Relaxed point defects in Zr3N4 (Pnma)

Each is one defect in a periodic cell, named by the atoms that it adds and removes. Nearby atoms may have rearranged, and its site needn't be the most stable one. Unless it was free, the lattice is the bulk crystal's, which may come from another functional.

One interstitial H atom (HN48Zr36, charge +1), relaxed in r2SCAN:
85
Lattice="9.7982 0 0 0 9.8449 0 0 0 10.8177" pbc="T T T"
N 8.39 0.824 0.219
N 8.396 4.094 0.195
N 8.391 7.396 0.186
N 5.916 2.468 0.296
N 5.91 5.75 0.303
N 5.917 9.034 0.296
Zr 3.858 2.469 0.993
Zr 3.847 5.753 1.015
Zr 3.863 9.038 0.991
Zr 0.669 0.817 1.35
Zr 0.677 4.099 1.38
Zr 0.674 7.377 1.368
Zr 7.501 2.449 1.642
Zr 7.521 5.739 1.614
Zr 7.518 9.024 1.622
N 2.585 0.82 2.307
N 2.577 4.109 2.322
N 2.576 7.373 2.314
N 9.726 5.747 2.441
N 9.743 2.46 2.458
N 9.742 9.025 2.45
N 4.859 2.467 2.949
N 4.851 5.74 2.965
N 4.851 9.015 2.953
N 7.471 0.816 3.116
N 7.473 4.102 3.093
N 7.474 7.382 3.089
Zr 2.629 2.466 3.787
Zr 2.646 5.738 3.835
Zr 2.632 9.007 3.776
Zr 5.539 0.82 4.026
Zr 5.577 4.108 4.068
Zr 5.576 7.373 4.061
Zr 8.767 2.443 4.428
Zr 8.746 5.735 4.409
Zr 8.757 9.031 4.422
N 1.028 2.464 5.095
N 1.006 5.732 5.113
N 1.022 8.996 5.081
N 3.44 0.814 5.205
N 3.506 4.106 5.212
N 3.505 7.375 5.209
N 6.281 2.443 5.603
N 6.314 5.739 5.605
N 6.286 9.029 5.598
N 8.793 4.086 5.716
N 8.791 7.385 5.71
N 8.826 0.817 5.791
Zr 1.193 0.793 6.334
Zr 1.049 4.094 6.43
Zr 1.045 7.371 6.423
Zr 4.206 8.996 6.75
Zr 4.213 2.48 6.754
Zr 4.232 5.739 6.768
Zr 7.022 0.8 6.909
Zr 7.18 4.088 7.028
Zr 7.176 7.371 7.019
H 9.271 1.189 7.678
N 2.328 2.472 7.727
N 2.32 5.747 7.734
N 2.323 9.023 7.717
N 4.937 0.816 7.833
N 4.976 4.094 7.844
N 4.971 7.385 7.843
N 0.116 0.829 8.398
N 0.04 4.094 8.394
N 0.038 7.387 8.381
N 7.249 2.427 8.484
N 7.224 5.739 8.496
N 7.234 9.045 8.481
Zr 2.277 0.847 9.215
Zr 2.238 4.122 9.241
Zr 2.245 7.402 9.235
Zr 9.117 5.75 9.472
Zr 9.074 8.976 9.518
Zr 9.07 2.532 9.576
Zr 5.965 0.826 9.791
Zr 5.933 4.111 9.812
Zr 5.939 7.387 9.81
N 3.9 0.831 10.498
N 3.884 4.112 10.511
N 3.885 7.391 10.509
N 1.394 2.465 10.621
N 1.398 5.75 10.625
N 1.385 9.044 10.597

One interstitial H atom (HN48Zr36, charge -1), loosely relaxed in r2SCAN:
85
Lattice="9.7982 0 0 0 9.8449 0 0 0 10.8177" pbc="T T T"
N 8.412 0.825 0.19
N 8.412 4.099 0.189
N 8.436 7.384 0.186
N 5.913 2.462 0.321
N 5.959 5.742 0.284
N 5.959 9.026 0.283
Zr 3.856 2.463 1.033
Zr 3.922 5.83 1.062
Zr 3.92 8.943 1.064
Zr 0.693 0.821 1.34
Zr 0.694 4.094 1.341
Zr 0.697 7.379 1.327
Zr 7.591 9.013 1.549
Zr 7.549 2.449 1.598
Zr 7.591 5.727 1.551
H 4.959 7.386 1.78
N 2.548 0.843 2.337
N 2.548 4.077 2.338
N 2.576 7.383 2.323
N 9.721 2.46 2.428
N 9.756 5.744 2.442
N 9.758 9.02 2.442
N 4.819 2.461 3.003
N 7.465 0.807 3.077
N 7.465 4.109 3.077
N 4.711 5.596 3.079
N 7.439 7.382 3.055
N 4.708 9.169 3.081
Zr 2.643 2.455 3.838
Zr 2.598 5.707 3.802
Zr 2.595 9.047 3.799
Zr 5.46 7.381 3.854
Zr 5.597 0.84 4.102
Zr 5.598 4.079 4.104
Zr 8.76 2.463 4.404
Zr 8.723 5.74 4.4
Zr 8.723 9.03 4.399
N 0.994 2.461 5.111
N 0.977 5.738 5.121
N 0.976 9.032 5.121
N 3.465 7.386 5.194
N 3.444 0.842 5.265
N 3.441 4.086 5.264
N 6.281 2.462 5.642
N 6.299 5.732 5.592
N 6.298 9.039 5.595
N 8.774 0.828 5.712
N 8.775 4.098 5.712
N 8.766 7.386 5.692
Zr 1.054 0.823 6.424
Zr 1.055 4.101 6.424
Zr 1.032 7.384 6.402
Zr 4.203 5.744 6.725
Zr 4.203 9.029 6.726
Zr 4.215 2.463 6.778
Zr 7.09 7.386 6.919
Zr 7.161 0.816 7.021
Zr 7.162 4.114 7.022
N 2.323 5.742 7.73
N 2.322 9.032 7.731
N 2.323 2.468 7.761
N 4.962 7.386 7.797
N 4.936 0.806 7.863
N 4.942 4.122 7.86
N 0.052 0.826 8.367
N 0.05 4.102 8.367
N 0.06 7.386 8.358
N 7.22 2.464 8.503
N 7.221 5.756 8.482
N 7.22 9.018 8.484
Zr 2.3 0.818 9.24
Zr 2.298 4.119 9.241
Zr 2.263 7.391 9.204
Zr 9.13 5.751 9.437
Zr 9.13 9.026 9.436
Zr 9.127 2.466 9.461
Zr 5.933 0.824 9.817
Zr 5.929 4.097 9.816
Zr 5.953 7.381 9.763
N 3.9 7.385 10.426
N 3.901 0.802 10.548
N 3.9 4.118 10.548
N 1.416 2.463 10.626
N 1.393 5.748 10.614
N 1.393 9.022 10.611

One N vacancy (N47Zr36, charge +3), loosely relaxed in r2SCAN:
83
Lattice="9.7982 0 0 0 9.8449 0 0 0 10.8177" pbc="T T T"
N 8.405 0.822 0.148
N 8.388 4.089 0.154
N 8.388 7.4 0.16
N 5.944 2.473 0.291
N 5.901 5.746 0.294
N 5.945 9.018 0.291
Zr 3.919 2.465 1.006
Zr 3.839 5.747 1.015
Zr 3.917 9.026 1.008
Zr 0.663 0.818 1.315
Zr 0.69 4.111 1.385
Zr 0.687 7.369 1.387
Zr 7.484 5.738 1.636
Zr 7.482 2.457 1.689
Zr 7.48 9.02 1.691
N 2.6 0.821 2.281
N 2.59 4.111 2.301
N 2.589 7.377 2.301
N 9.72 2.466 2.418
N 9.704 5.743 2.41
N 9.72 9.025 2.417
N 4.9 2.464 2.952
N 4.871 5.741 2.958
N 4.904 9.019 2.951
N 7.496 0.818 3.146
N 7.478 4.106 3.084
N 7.482 7.375 3.088
Zr 2.665 2.475 3.753
Zr 2.662 9.008 3.755
Zr 2.666 5.743 3.854
Zr 5.558 0.819 4.06
Zr 5.58 4.118 4.082
Zr 5.58 7.366 4.083
Zr 8.807 2.433 4.432
Zr 8.756 5.74 4.407
Zr 8.801 9.046 4.433
N 1.048 2.499 5.023
N 1.046 8.981 5.026
N 1.005 5.74 5.104
N 3.426 0.821 5.195
N 3.519 4.117 5.206
N 3.52 7.368 5.204
N 6.26 2.44 5.632
N 6.323 5.74 5.617
N 6.264 9.042 5.628
N 8.788 4.078 5.698
N 8.79 7.401 5.7
N 8.915 0.818 5.891
Zr 1.311 0.822 6.22
Zr 1.033 4.094 6.416
Zr 1.035 7.392 6.416
Zr 4.222 2.481 6.766
Zr 4.22 5.742 6.772
Zr 4.221 9.002 6.766
Zr 7.086 0.82 6.926
Zr 7.189 4.097 7.019
Zr 7.19 7.387 7.022
N 2.211 2.384 7.69
N 2.303 5.743 7.731
N 2.215 9.096 7.693
N 4.891 0.818 7.877
N 4.935 4.082 7.86
N 4.941 7.4 7.856
N 0.009 4.088 8.373
N 0.008 7.404 8.373
N 7.277 2.402 8.475
N 7.201 5.74 8.491
N 7.276 9.081 8.474
Zr 2.227 4.11 9.233
Zr 2.225 7.386 9.233
Zr 2.402 0.825 9.253
Zr 9.117 5.746 9.433
Zr 9.017 2.619 9.655
Zr 9.015 8.864 9.656
Zr 6.02 0.821 9.788
Zr 5.913 4.111 9.802
Zr 5.911 7.377 9.803
N 3.955 0.823 10.516
N 1.343 2.404 10.522
N 3.866 4.093 10.509
N 3.866 7.399 10.505
N 1.348 9.088 10.525
N 1.401 5.744 10.603

One N vacancy (N47Zr36, charge +1), relaxed in r2SCAN:
83
Lattice="9.7982 0 0 0 9.8449 0 0 0 10.8177" pbc="T T T"
N 8.387 0.824 0.215
N 8.399 4.057 0.173
N 8.394 7.427 0.172
N 5.913 2.465 0.297
N 5.915 5.745 0.305
N 5.916 9.025 0.294
Zr 3.875 2.461 1.007
Zr 3.853 5.742 1.019
Zr 3.874 9.026 1.006
Zr 0.662 0.822 1.325
Zr 0.684 4.103 1.357
Zr 0.689 7.383 1.353
Zr 7.529 2.447 1.617
Zr 7.522 5.741 1.629
Zr 7.535 9.034 1.613
N 2.585 0.823 2.301
N 2.578 4.109 2.317
N 2.58 7.383 2.315
N 9.728 2.458 2.428
N 9.708 5.746 2.405
N 9.728 9.026 2.427
N 4.862 2.464 2.965
N 4.857 5.745 2.967
N 4.86 9.029 2.963
N 7.492 0.822 3.149
N 7.481 4.108 3.101
N 7.479 7.382 3.099
Zr 2.646 2.47 3.782
Zr 2.658 5.745 3.842
Zr 2.643 9.023 3.783
Zr 5.57 0.822 4.06
Zr 5.581 4.107 4.072
Zr 5.579 7.381 4.067
Zr 8.763 2.452 4.411
Zr 8.748 5.745 4.396
Zr 8.761 9.043 4.41
N 1.02 2.488 5.056
N 1.004 5.746 5.096
N 1.015 9.007 5.057
N 3.441 0.826 5.219
N 3.504 4.118 5.214
N 3.503 7.382 5.213
N 6.282 2.466 5.618
N 6.307 5.747 5.616
N 6.284 9.028 5.618
N 8.792 4.097 5.714
N 8.792 7.396 5.709
N 8.859 0.829 5.82
Zr 1.173 0.828 6.313
Zr 1.044 4.103 6.418
Zr 1.043 7.392 6.415
Zr 4.206 2.455 6.77
Zr 4.221 5.732 6.772
Zr 4.203 9.012 6.766
Zr 7.117 0.81 6.96
Zr 7.174 4.087 7.006
Zr 7.168 7.379 7.001
N 2.251 2.417 7.708
N 2.312 5.738 7.727
N 2.252 9.06 7.708
N 4.929 0.818 7.859
N 4.947 4.084 7.856
N 4.948 7.398 7.857
N 0.029 4.098 8.373
N 0.032 7.383 8.371
N 7.258 2.423 8.484
N 7.211 5.74 8.498
N 7.265 9.061 8.477
Zr 2.29 0.823 9.25
Zr 2.24 4.106 9.242
Zr 2.25 7.389 9.234
Zr 9.115 5.742 9.444
Zr 9.073 2.549 9.555
Zr 9.078 8.929 9.551
Zr 5.976 0.822 9.795
Zr 5.936 4.106 9.804
Zr 5.939 7.38 9.807
N 3.9 0.821 10.51
N 3.887 4.103 10.51
N 3.888 7.379 10.512
N 1.377 2.46 10.585
N 1.398 5.738 10.607
N 1.378 9.019 10.58

One N vacancy (N47Zr36, charge +2, atomic moments summing to 0.5 μB), relaxed in r2SCAN:
83
Lattice="9.7982 0 0 0 9.8449 0 0 0 10.8177" pbc="T T T"
N 8.394 0.825 0.187
N 8.394 4.07 0.158
N 8.393 7.421 0.159
N 5.925 2.469 0.292
N 5.911 5.747 0.296
N 5.926 9.026 0.292
Zr 3.889 2.464 1.004
Zr 3.846 5.746 1.015
Zr 3.888 9.028 1.003
Zr 0.662 0.821 1.332
Zr 0.687 4.107 1.372
Zr 0.687 7.378 1.37
Zr 7.499 5.743 1.636
Zr 7.503 9.032 1.65
Zr 7.499 2.452 1.652
N 2.592 0.824 2.296
N 2.585 4.111 2.31
N 2.585 7.38 2.309
N 9.727 2.465 2.428
N 9.706 5.746 2.407
N 9.729 9.025 2.429
N 4.884 2.466 2.954
N 4.872 5.746 2.956
N 4.88 9.026 2.954
N 7.492 0.822 3.137
N 7.48 4.106 3.085
N 7.48 7.384 3.085
Zr 2.658 2.472 3.772
Zr 2.665 5.744 3.848
Zr 2.653 9.017 3.771
Zr 5.564 0.822 4.058
Zr 5.582 4.113 4.075
Zr 5.58 7.377 4.074
Zr 8.785 2.446 4.42
Zr 8.756 5.744 4.4
Zr 8.781 9.045 4.42
N 1.035 2.492 5.046
N 1.033 8.998 5.049
N 1.008 5.744 5.099
N 3.438 0.825 5.209
N 3.516 4.118 5.207
N 3.515 7.375 5.206
N 6.277 2.455 5.62
N 6.318 5.746 5.614
N 6.279 9.039 5.617
N 8.794 4.091 5.702
N 8.794 7.399 5.7
N 8.884 0.826 5.841
Zr 1.232 0.826 6.277
Zr 1.043 4.101 6.418
Zr 1.043 7.391 6.417
Zr 4.216 2.468 6.768
Zr 4.225 5.74 6.773
Zr 4.213 9.012 6.766
Zr 7.103 0.819 6.94
Zr 7.185 4.096 7.012
Zr 7.182 7.387 7.012
N 2.242 2.411 7.703
N 2.31 5.744 7.73
N 2.244 9.071 7.705
N 4.916 0.82 7.864
N 4.949 4.086 7.855
N 4.954 7.401 7.852
N 0.017 4.094 8.37
N 0.017 7.397 8.371
N 7.265 2.415 8.476
N 7.209 5.744 8.49
N 7.268 9.076 8.472
Zr 2.235 4.11 9.238
Zr 2.238 7.39 9.235
Zr 2.329 0.825 9.253
Zr 9.114 5.745 9.443
Zr 9.048 2.579 9.599
Zr 9.05 8.91 9.597
Zr 5.994 0.824 9.788
Zr 5.93 4.11 9.802
Zr 5.93 7.381 9.804
N 3.921 0.824 10.508
N 3.879 4.101 10.507
N 3.88 7.39 10.506
N 1.363 2.438 10.563
N 1.398 5.743 10.604
N 1.365 9.051 10.562

One interstitial He atom (HeN32Zr24), relaxed in r2SCAN with the lattice free:
57
Lattice="0 -6.5748 0 -9.8031 0 -0.0112 -0.0123 16.437 -10.8394" pbc="T T T"
N -1.418 10.64 -10.636
N -3.9 12.299 -10.568
N -1.418 13.958 -10.636
N -3.901 15.587 -10.563
Zr -5.964 9.012 -9.856
Zr -5.975 12.299 -9.861
Zr -9.137 10.656 -9.494
Zr -9.137 13.942 -9.494
Zr -2.287 9.012 -9.248
Zr -2.29 12.299 -9.248
N -7.243 7.368 -8.52
N -7.243 10.656 -8.52
N -0.064 9.012 -8.389
N -0.083 12.299 -8.409
N -4.963 5.724 -7.897
N -4.97 9.012 -7.889
N -2.344 7.365 -7.76
N -2.344 10.658 -7.76
Zr -7.173 5.724 -7.04
Zr -7.177 9.012 -7.044
Zr -4.244 4.083 -6.8
Zr -4.244 7.365 -6.8
Zr -1.059 5.724 -6.457
Zr -1.059 9.012 -6.44
N -8.796 5.724 -5.758
N -8.793 2.437 -5.734
N -6.32 4.08 -5.633
N -6.32 7.369 -5.633
N -3.517 2.437 -5.245
N -3.52 5.724 -5.248
N -1.02 4.074 -5.131
N -1.02 7.375 -5.131
Zr -8.742 0.802 -4.434
Zr -8.742 4.072 -4.434
Zr -5.592 2.437 -4.09
Zr -5.594 5.724 -4.089
Zr -2.68 0.802 -3.857
Zr -2.68 4.072 -3.857
He -0.292 -0.85 -3.755
N -7.488 -0.85 -3.121
N -7.472 2.437 -3.118
N -4.844 0.791 -3.001
N -4.844 4.083 -3.001
N -9.688 -2.529 -2.382
N -2.541 -0.85 -2.368
N -9.688 0.828 -2.382
N -2.572 2.437 -2.358
Zr -7.565 -2.498 -1.611
Zr -7.565 0.797 -1.611
Zr -0.686 -4.138 -1.346
Zr -0.681 -0.85 -1.31
Zr -3.858 -2.494 -1.033
Zr -3.858 0.793 -1.033
N -5.909 -5.784 -0.32
N -5.909 -2.492 -0.32
N -8.367 -4.138 -0.179
N -8.392 -0.85 -0.199
